Relaxed structures from a DFT study of the reaction Al (adatom) + In (top layer) → Al (top layer) + In (adatom) (incorporation of an adatom) on clean InP(110)

They can include metastable forms, forms that only their symmetry keeps from distorting, and reference structures, such as a clean host or a free molecule. Many lattices were held, and may come from another functional. Learned potentials proposed many of the starting structures, and made any amorphous part.

A slab (1 Al, 12 H, 30 In and 30 P atoms, net moment 1 μB), relaxed in r2SCAN+rVV10 with the first 24 atoms held:
73
Lattice="12.4857 0 0 0 11.7716 0 0 0 25" pbc="T T F"
H 0 1.01 6
H 4.162 1.01 6
H 8.324 1.01 6
H 0 6.896 6
H 4.162 6.896 6
H 8.324 6.896 6
H 2.081 3.589 6.261
H 6.243 3.589 6.261
H 10.405 3.589 6.261
H 2.081 9.475 6.261
H 6.243 9.475 6.261
H 10.405 9.475 6.261
In 0 0 7.429
In 4.162 0 7.429
In 8.324 0 7.429
P 2.081 4.414 7.429
P 6.243 4.414 7.429
P 10.405 4.414 7.429
In 0 5.886 7.429
In 4.162 5.886 7.429
In 8.324 5.886 7.429
P 2.081 10.3 7.429
P 6.243 10.3 7.429
P 10.405 10.3 7.429
P 0.001 1.378 9.531
P 4.175 1.383 9.545
P 8.314 1.381 9.545
In 10.403 2.846 9.457
In 2.085 2.85 9.468
In 6.244 2.875 9.488
P 0.003 7.308 9.504
P 4.172 7.258 9.548
P 8.308 7.271 9.54
In 2.112 8.748 9.477
In 10.382 8.745 9.474
In 6.233 8.756 9.486
P 10.403 4.349 11.533
In 0.007 5.82 11.532
In 12.483 11.591 11.535
P 2.087 4.343 11.553
P 6.239 4.318 11.61
In 4.172 5.822 11.65
In 8.309 5.812 11.609
P 6.245 10.133 11.644
P 2.115 10.177 11.593
P 10.372 10.163 11.595
In 4.188 11.663 11.598
In 8.3 11.656 11.594
In 10.431 2.788 13.544
P 0 1.308 13.575
In 2.049 2.822 13.601
P 0.031 7.415 13.557
P 4.155 1.39 13.682
P 8.307 1.388 13.67
In 6.219 2.882 13.748
P 4.126 7.191 13.792
P 8.381 7.22 13.761
In 6.22 8.665 13.817
In 2.147 8.845 13.816
In 10.413 8.844 13.823
In 0.028 5.565 15.16
In 8.252 5.272 15.376
In 4.146 11.28 15.382
In 8.33 11.275 15.362
P 10.571 4.122 15.814
In 12.463 11.638 15.791
P 1.851 4.036 15.902
In 4.228 5.615 15.914
P 6.241 10.038 15.985
P 2.037 10.12 16.022
P 10.426 10.099 16.028
P 6.263 3.98 16.061
Al 12.458 2.535 16.314

A slab (1 Al, 12 H, 30 In and 30 P atoms, net moment 1 μB), relaxed in r2SCAN+rVV10 with the first 24 atoms held:
73
Lattice="12.4857 0 0 0 11.7716 0 0 0 25" pbc="T T F"
H 0 1.01 6
H 4.162 1.01 6
H 8.324 1.01 6
H 0 6.896 6
H 4.162 6.896 6
H 8.324 6.896 6
H 2.081 3.589 6.261
H 6.243 3.589 6.261
H 10.405 3.589 6.261
H 2.081 9.475 6.261
H 6.243 9.475 6.261
H 10.405 9.475 6.261
In 0 0 7.429
In 4.162 0 7.429
In 8.324 0 7.429
P 2.081 4.414 7.429
P 6.243 4.414 7.429
P 10.405 4.414 7.429
In 0 5.886 7.429
In 4.162 5.886 7.429
In 8.324 5.886 7.429
P 2.081 10.3 7.429
P 6.243 10.3 7.429
P 10.405 10.3 7.429
P 4.162 1.375 9.531
P 8.327 1.381 9.545
P 12.484 1.381 9.545
In 2.084 2.849 9.46
In 6.241 2.848 9.457
In 10.406 2.866 9.485
P 4.161 7.292 9.525
P 8.332 7.279 9.531
P 12.475 7.278 9.532
In 2.068 8.752 9.481
In 6.253 8.751 9.48
In 10.405 8.767 9.489
P 2.081 4.329 11.545
P 6.244 4.325 11.544
P 10.403 4.315 11.601
In 4.165 5.807 11.565
In 8.322 5.805 11.586
In 12.482 5.804 11.587
P 2.07 10.165 11.608
P 6.252 10.164 11.608
P 10.405 10.187 11.621
In 4.162 11.623 11.563
In 0.006 11.675 11.607
In 8.316 11.674 11.607
P 4.161 1.317 13.614
In 2.147 2.838 13.625
In 6.178 2.834 13.626
P 0.024 1.408 13.695
P 8.303 1.406 13.695
In 10.407 2.845 13.726
P 0.036 7.277 13.688
P 4.164 7.27 13.689
P 8.296 7.28 13.685
In 10.41 8.731 13.771
In 2.113 8.813 13.82
In 6.216 8.813 13.822
Al 4.162 5.47 15.127
In 8.328 5.365 15.313
In 12.484 5.366 15.322
In 0.024 11.264 15.359
In 8.298 11.263 15.358
P 2.283 4.268 15.796
P 6.045 4.271 15.792
In 4.161 11.624 15.75
P 10.405 4.101 15.991
P 10.405 10.043 15.97
P 2.116 10.082 16.017
P 6.208 10.083 16.018
In 4.17 2.528 17.285

A slab (1 Al, 12 H, 30 In and 30 P atoms, net moment 1 μB), relaxed in r2SCAN+rVV10 with the first 24 atoms held:
73
Lattice="12.4857 0 0 0 11.7716 0 0 0 25" pbc="T T F"
H 0 1.01 6
H 4.162 1.01 6
H 8.324 1.01 6
H 0 6.896 6
H 4.162 6.896 6
H 8.324 6.896 6
H 2.081 3.589 6.261
H 6.243 3.589 6.261
H 10.405 3.589 6.261
H 2.081 9.475 6.261
H 6.243 9.475 6.261
H 10.405 9.475 6.261
In 0 0 7.429
In 4.162 0 7.429
In 8.324 0 7.429
P 2.081 4.414 7.429
P 6.243 4.414 7.429
P 10.405 4.414 7.429
In 0 5.886 7.429
In 4.162 5.886 7.429
In 8.324 5.886 7.429
P 2.081 10.3 7.429
P 6.243 10.3 7.429
P 10.405 10.3 7.429
P 0.008 1.382 9.539
P 4.155 1.382 9.537
P 8.321 1.402 9.521
In 2.08 2.866 9.479
In 6.231 2.861 9.471
In 10.416 2.861 9.48
P 0.001 7.274 9.539
P 4.154 7.271 9.547
P 8.326 7.271 9.528
In 6.244 8.739 9.469
In 10.403 8.75 9.476
In 2.077 8.754 9.483
P 2.076 4.275 11.607
P 6.228 4.295 11.577
P 10.417 4.295 11.59
In 0.005 5.78 11.587
In 4.15 5.772 11.593
In 8.322 5.752 11.56
P 2.084 10.182 11.613
P 6.239 10.187 11.583
P 10.402 10.229 11.572
In 0.013 11.692 11.606
In 4.163 11.671 11.588
In 8.306 11.698 11.568
P 8.304 1.49 13.621
P 8.331 7.221 13.612
P 4.197 1.358 13.696
P 12.468 1.399 13.713
P 4.162 7.206 13.735
P 12.465 7.276 13.668
In 2.083 8.697 13.733
In 6.264 8.673 13.667
In 10.363 8.724 13.652
In 2.113 2.843 13.777
In 6.216 2.968 13.793
In 10.399 2.954 13.801
Al 4.175 5.395 15.228
In 8.308 11.376 15.226
In 0.023 11.238 15.328
In 4.124 11.22 15.334
In 0.02 5.383 15.353
In 8.296 5.717 15.711
P 2.231 4.283 15.888
P 6.111 4.335 15.921
P 6.305 10.018 15.893
P 10.326 10.038 15.893
P 10.388 4.211 16.007
P 2.069 9.95 15.998
In 8.305 8.335 17.334

A slab (1 Al, 12 H, 30 In and 30 P atoms, net moment 1 μB), relaxed in r2SCAN+rVV10 with the first 24 atoms held:
73
Lattice="12.4857 0 0 0 11.7716 0 0 0 25" pbc="T T F"
H 0 1.01 6
H 4.162 1.01 6
H 8.324 1.01 6
H 0 6.896 6
H 4.162 6.896 6
H 8.324 6.896 6
H 2.081 3.589 6.261
H 6.243 3.589 6.261
H 10.405 3.589 6.261
H 2.081 9.475 6.261
H 6.243 9.475 6.261
H 10.405 9.475 6.261
In 0 0 7.429
In 4.162 0 7.429
In 8.324 0 7.429
P 2.081 4.414 7.429
P 6.243 4.414 7.429
P 10.405 4.414 7.429
In 0 5.886 7.429
In 4.162 5.886 7.429
In 8.324 5.886 7.429
P 2.081 10.3 7.429
P 6.243 10.3 7.429
P 10.405 10.3 7.429
P 4.162 1.4 9.521
P 8.329 1.382 9.54
P 12.483 1.383 9.538
In 2.071 2.862 9.474
In 6.254 2.86 9.474
In 10.406 2.865 9.484
P 4.163 7.27 9.529
P 8.332 7.273 9.539
P 12.482 7.273 9.539
In 2.083 8.744 9.471
In 6.244 8.741 9.47
In 10.407 8.759 9.487
P 2.074 4.292 11.583
P 6.259 4.287 11.586
P 10.408 4.276 11.618
In 4.168 5.749 11.56
In 8.333 5.774 11.585
In 12.483 5.775 11.585
P 2.087 10.198 11.581
P 6.24 10.192 11.582
P 10.406 10.212 11.603
In 0.01 11.693 11.606
In 4.166 11.684 11.559
In 8.314 11.69 11.608
P 4.169 1.441 13.625
P 0.05 1.395 13.716
P 8.287 1.389 13.721
P 4.169 7.17 13.656
P 0.008 7.273 13.665
P 8.331 7.273 13.664
In 2.128 8.691 13.668
In 6.211 8.687 13.671
In 10.414 8.733 13.719
In 10.41 2.837 13.784
In 2.119 2.957 13.798
In 6.221 2.952 13.805
In 8.351 11.218 15.33
In 12.479 11.227 15.324
In 4.175 11.341 15.255
In 0.044 5.393 15.361
In 8.281 5.391 15.357
Al 4.163 5.704 15.525
P 2.247 4.338 15.929
P 6.08 4.338 15.932
P 2.155 10.004 15.909
P 6.187 9.996 15.915
P 10.405 4.171 15.976
P 10.418 9.962 15.99
In 4.158 8.145 17.24

A slab (1 Al, 12 H, 30 In and 30 P atoms, net moment 1 μB), relaxed in r2SCAN+rVV10 with the first 24 atoms held:
73
Lattice="12.4857 0 0 0 11.7716 0 0 0 25" pbc="T T F"
H 0 1.01 6
H 4.162 1.01 6
H 8.324 1.01 6
H 0 6.896 6
H 4.162 6.896 6
H 8.324 6.896 6
H 2.081 3.589 6.261
H 6.243 3.589 6.261
H 10.405 3.589 6.261
H 2.081 9.475 6.261
H 6.243 9.475 6.261
H 10.405 9.475 6.261
In 0 0 7.429
In 4.162 0 7.429
In 8.324 0 7.429
P 2.081 4.414 7.429
P 6.243 4.414 7.429
P 10.405 4.414 7.429
In 0 5.886 7.429
In 4.162 5.886 7.429
In 8.324 5.886 7.429
P 2.081 10.3 7.429
P 6.243 10.3 7.429
P 10.405 10.3 7.429
P 0.003 1.376 9.534
P 4.167 1.38 9.54
P 8.32 1.382 9.544
In 2.08 2.849 9.459
In 6.244 2.861 9.473
In 10.41 2.853 9.471
P 4.17 7.274 9.542
P 8.322 7.277 9.533
P 12.483 7.298 9.515
In 2.093 8.752 9.482
In 6.245 8.756 9.484
In 10.394 8.763 9.488
P 2.085 4.326 11.545
In 0.002 5.806 11.547
P 6.247 4.301 11.588
P 10.408 4.323 11.568
In 4.174 5.794 11.598
In 8.321 5.799 11.586
P 2.096 10.173 11.604
P 6.242 10.152 11.63
P 10.39 10.205 11.599
In 0.009 11.652 11.587
In 4.173 11.653 11.586
In 8.302 11.681 11.609
P 0.014 1.358 13.643
In 2.072 2.843 13.636
P 12.48 7.36 13.594
P 4.15 1.366 13.673
P 8.317 1.41 13.702
In 10.441 2.837 13.664
In 6.209 2.854 13.727
P 8.365 7.273 13.685
P 4.131 7.194 13.76
In 6.233 8.689 13.79
In 2.087 8.804 13.803
In 10.413 8.847 13.797
Al 4.165 5.361 15.206
In 0.032 5.502 15.229
In 8.259 5.36 15.32
In 4.148 11.25 15.361
In 8.334 11.263 15.36
In 0.017 11.587 15.724
P 2.157 4.256 15.812
P 6.08 4.222 15.909
P 10.476 4.17 15.898
P 6.244 10.023 15.979
P 2.06 10.059 16.012
P 10.434 10.088 16.011
In 0.065 2.488 17.29
